Relaxed structures from a DFT study of Mo (Im-3m); under a constant hydrostatic pressure of 8 GPa, in tension along [100]

They can include metastable forms, forms that only their symmetry keeps from distorting, and reference structures, such as a clean host or a free molecule. Many lattices were held, and may come from another functional.

The crystal (Mo), relaxed in r2SCAN with its tensile strain held at 1% and its other strains free, under a hydrostatic pressure of 8 GPa:
{"group": "I4/mmm", "cell": {"a": 3.114, "c": 3.153}, "sites": [["Mo", "2a", 0, 0, 0]]}

The crystal (Mo), relaxed in r2SCAN with its tensile strain held at 2.5% and its other strains free, under a hydrostatic pressure of 8 GPa:
{"group": "I4/mmm", "cell": {"a": 3.103, "c": 3.2}, "sites": [["Mo", "2a", 0, 0, 0]]}

The crystal (Mo), relaxed in r2SCAN with its tensile strain held at 5% and its other strains free, under a hydrostatic pressure of 8 GPa:
{"group": "I4/mmm", "cell": {"a": 3.084, "c": 3.278}, "sites": [["Mo", "2a", 0, 0, 0]]}

The crystal (Mo), relaxed in r2SCAN with its tensile strain held at 7.5% and its other strains free, under a hydrostatic pressure of 8 GPa:
{"group": "I4/mmm", "cell": {"a": 3.064, "c": 3.356}, "sites": [["Mo", "2a", 0, 0, 0]]}

The crystal (Mo), relaxed in r2SCAN with its tensile strain held at 10% and its other strains free, under a hydrostatic pressure of 8 GPa:
{"group": "I4/mmm", "cell": {"a": 3.043, "c": 3.434}, "sites": [["Mo", "2a", 0, 0, 0]]}

The crystal (Mo), relaxed in r2SCAN with its tensile strain held at 15% and its other strains free, under a hydrostatic pressure of 8 GPa:
{"group": "I4/mmm", "cell": {"a": 2.987, "c": 3.59}, "sites": [["Mo", "2a", 0, 0, 0]]}

The crystal (Mo), relaxed in r2SCAN with its tensile strain held at 12.5% and its other strains free, under a hydrostatic pressure of 8 GPa:
{"group": "I4/mmm", "cell": {"a": 3.018, "c": 3.512}, "sites": [["Mo", "2a", 0, 0, 0]]}

The crystal (Mo), relaxed in PBEsol with its tensile strain held at 1% and its other strains free, under a hydrostatic pressure of 8 GPa:
{"group": "I4/mmm", "cell": {"a": 3.094, "c": 3.133}, "sites": [["Mo", "2a", 0, 0, 0]]}

The crystal (Mo), relaxed in PBEsol with its tensile strain held at 2.5% and its other strains free, under a hydrostatic pressure of 8 GPa:
{"group": "I4/mmm", "cell": {"a": 3.082, "c": 3.18}, "sites": [["Mo", "2a", 0, 0, 0]]}

The crystal (Mo), relaxed in PBEsol with its tensile strain held at 5% and its other strains free, under a hydrostatic pressure of 8 GPa:
{"group": "I4/mmm", "cell": {"a": 3.063, "c": 3.257}, "sites": [["Mo", "2a", 0, 0, 0]]}

The crystal (Mo), relaxed in PBEsol with its tensile strain held at 7.5% and its other strains free, under a hydrostatic pressure of 8 GPa:
{"group": "I4/mmm", "cell": {"a": 3.042, "c": 3.335}, "sites": [["Mo", "2a", 0, 0, 0]]}

The crystal (Mo), relaxed in PBEsol with its tensile strain held at 10% and its other strains free, under a hydrostatic pressure of 8 GPa:
{"group": "I4/mmm", "cell": {"a": 3.02, "c": 3.413}, "sites": [["Mo", "2a", 0, 0, 0]]}

The crystal (Mo), relaxed in PBEsol with its tensile strain held at 15% and its other strains free, under a hydrostatic pressure of 8 GPa:
{"group": "I4/mmm", "cell": {"a": 2.96, "c": 3.568}, "sites": [["Mo", "2a", 0, 0, 0]]}

The crystal (Mo), relaxed in PBEsol with its tensile strain held at 13.75% and its other strains free, under a hydrostatic pressure of 8 GPa:
{"group": "I4/mmm", "cell": {"a": 2.978, "c": 3.529}, "sites": [["Mo", "2a", 0, 0, 0]]}

The crystal (Mo), relaxed in PBEsol with its tensile strain held at 12.5% and its other strains free, under a hydrostatic pressure of 8 GPa:
{"group": "I4/mmm", "cell": {"a": 2.994, "c": 3.49}, "sites": [["Mo", "2a", 0, 0, 0]]}

The crystal (Mo), relaxed in PBEsol with its tensile strain held at 11.25% and its other strains free, under a hydrostatic pressure of 8 GPa:
{"group": "I4/mmm", "cell": {"a": 3.008, "c": 3.451}, "sites": [["Mo", "2a", 0, 0, 0]]}

The crystal (Mo), relaxed in RPBE with its tensile strain held at 1% and its other strains free, under a hydrostatic pressure of 8 GPa:
{"group": "I4/mmm", "cell": {"a": 3.136, "c": 3.175}, "sites": [["Mo", "2a", 0, 0, 0]]}

The crystal (Mo), relaxed in RPBE with its tensile strain held at 2.5% and its other strains free, under a hydrostatic pressure of 8 GPa:
{"group": "I4/mmm", "cell": {"a": 3.124, "c": 3.222}, "sites": [["Mo", "2a", 0, 0, 0]]}

The crystal (Mo), relaxed in RPBE with its tensile strain held at 5% and its other strains free, under a hydrostatic pressure of 8 GPa:
{"group": "I4/mmm", "cell": {"a": 3.104, "c": 3.301}, "sites": [["Mo", "2a", 0, 0, 0]]}

The crystal (Mo), relaxed in RPBE with its tensile strain held at 7.5% and its other strains free, under a hydrostatic pressure of 8 GPa:
{"group": "I4/mmm", "cell": {"a": 3.084, "c": 3.379}, "sites": [["Mo", "2a", 0, 0, 0]]}

The crystal (Mo), relaxed in RPBE with its tensile strain held at 10% and its other strains free, under a hydrostatic pressure of 8 GPa:
{"group": "I4/mmm", "cell": {"a": 3.062, "c": 3.458}, "sites": [["Mo", "2a", 0, 0, 0]]}

The crystal (Mo), relaxed in RPBE with its tensile strain held at 15% and its other strains free, under a hydrostatic pressure of 8 GPa:
{"group": "I4/mmm", "cell": {"a": 3.003, "c": 3.615}, "sites": [["Mo", "2a", 0, 0, 0]]}

The crystal (Mo), relaxed in RPBE with its tensile strain held at 13.75% and its other strains free, under a hydrostatic pressure of 8 GPa:
{"group": "I4/mmm", "cell": {"a": 3.021, "c": 3.576}, "sites": [["Mo", "2a", 0, 0, 0]]}

The crystal (Mo), relaxed in RPBE with its tensile strain held at 12.5% and its other strains free, under a hydrostatic pressure of 8 GPa:
{"group": "I4/mmm", "cell": {"a": 3.036, "c": 3.537}, "sites": [["Mo", "2a", 0, 0, 0]]}

The crystal (Mo), relaxed in RPBE with its tensile strain held at 11.25% and its other strains free, under a hydrostatic pressure of 8 GPa:
{"group": "I4/mmm", "cell": {"a": 3.049, "c": 3.497}, "sites": [["Mo", "2a", 0, 0, 0]]}
